Relaxed structures: P4/nmm NdOCl(001) on Pm-3m BaSnO3(100)

1 cell of NdOCl(001) on 1 of BaSnO3(100), with [010] along [010]; the film is strained by +2.3% and +2.3% in the plane and −2.5% along its normal. The learned potential PET-MAD placed the film on the substrate, for up to three pairs of terminations. DFT then relaxed up to 6 Å on each side of the interface, with the rest of the substrate held and the rest of the film rigid, and the same atoms of each slab alone.

The interface (5 Ba, 6 Cl, 6 Nd, 21 O and 5 Sn atoms), relaxed in r2SCAN+rVV10:
43
Lattice="4.1233 0 0 0 4.1233 0 0 0 53.76" pbc="T T F"
O 2.059 2.06 7.1
Ba 0.001 4.122 7.224
Sn 2.061 2.059 9.139
O 0 2.06 9.16
O 2.062 4.122 9.161
O 2.061 2.062 11.21
Ba 4.121 4.12 11.239
O 2.062 0 13.273
O 0 2.062 13.273
Sn 2.062 2.062 13.273
Ba 0 0 15.335
O 2.062 2.062 15.335
O 2.062 0 17.396
O 0 2.062 17.396
Sn 2.062 2.062 17.396
Ba 0 0 19.458
O 2.062 2.062 19.458
O 2.062 0 21.521
O 0.001 2.062 21.521
Sn 2.062 2.062 21.51
Ba 0.002 0.001 23.625
O 2.063 2.063 23.567
Sn 2.063 2.063 25.584
O 2.063 0.001 25.653
O 0.002 2.063 25.653
Cl 2.069 2.066 28.272
Nd 0.009 0.006 29.483
O 2.071 0.006 30.639
O 0.009 2.067 30.638
Nd 2.071 2.067 31.78
Cl 0.01 0.006 33.089
Cl 2.072 2.069 34.797
Nd 0.01 0.007 36.103
O 2.071 0.007 37.238
O 0.01 2.068 37.24
Nd 2.072 2.068 38.374
Cl 0.01 0.006 39.682
Cl 2.072 2.069 41.39
Nd 0.009 0.007 42.762
O 2.075 0.008 43.955
O 0.012 2.07 43.957
Nd 2.07 2.069 45.157
Cl 0.007 0.009 46.566

The strained slab of P4/nmm NdOCl(001) alone (6 Cl, 6 Nd and 6 O atoms), relaxed in r2SCAN+rVV10:
18
Lattice="4.1233 0 0 0 4.1233 0 0 0 32" pbc="T T F"
Cl 2.077 2.071 6.854
Nd 0.015 0.009 8.253
O 2.077 0.009 9.393
O 0.015 2.071 9.393
Nd 2.077 2.071 10.533
Cl 0.015 0.009 11.849
Cl 2.076 2.072 13.557
Nd 0.015 0.01 14.864
O 2.076 0.01 15.998
O 0.015 2.071 16
Nd 2.076 2.071 17.134
Cl 0.015 0.009 18.442
Cl 2.076 2.072 20.15
Nd 0.013 0.01 21.522
O 2.08 0.011 22.715
O 0.017 2.073 22.717
Nd 2.075 2.072 23.917
Cl 0.012 0.013 25.326

The interface (5 Ba, 6 Cl, 6 Nd, 21 O and 5 Sn atoms), relaxed in r2SCAN+rVV10:
43
Lattice="4.1233 0 0 0 4.1233 0 0 0 53.76" pbc="T T F"
Sn 2.06 2.06 6.889
O 4.122 2.059 6.871
O 2.064 4.122 6.871
O 2.062 2.061 8.916
Ba 4.122 4.12 8.862
O 0.001 2.061 10.972
Sn 2.062 2.06 10.977
O 2.064 4.122 10.972
Ba 0 0 13.032
O 2.062 2.062 13.032
O 2.062 0 15.094
O 0 2.062 15.094
Sn 2.062 2.062 15.094
Ba 0 0 17.155
O 2.062 2.062 17.155
O 2.062 0 19.217
O 0 2.062 19.217
Sn 2.062 2.062 19.217
Ba 4.123 0 21.254
O 2.061 2.062 21.278
O 2.061 0 23.317
O 4.123 2.062 23.317
Sn 2.061 2.062 23.356
Ba 4.121 0.002 25.234
O 2.061 2.061 25.407
Cl 4.108 4.119 28.416
Nd 2.046 2.057 29.712
O 4.107 2.057 30.857
O 2.046 4.118 30.856
Nd 4.107 4.118 31.995
Cl 2.044 2.057 33.306
Cl 4.106 4.119 35.014
Nd 2.044 2.057 36.321
O 4.106 2.057 37.456
O 2.044 4.118 37.458
Nd 4.106 4.119 38.592
Cl 2.044 2.057 39.9
Cl 4.106 4.119 41.608
Nd 2.043 2.057 42.979
O 4.109 2.058 44.173
O 2.046 4.12 44.174
Nd 4.104 4.12 45.375
Cl 2.041 2.06 46.783
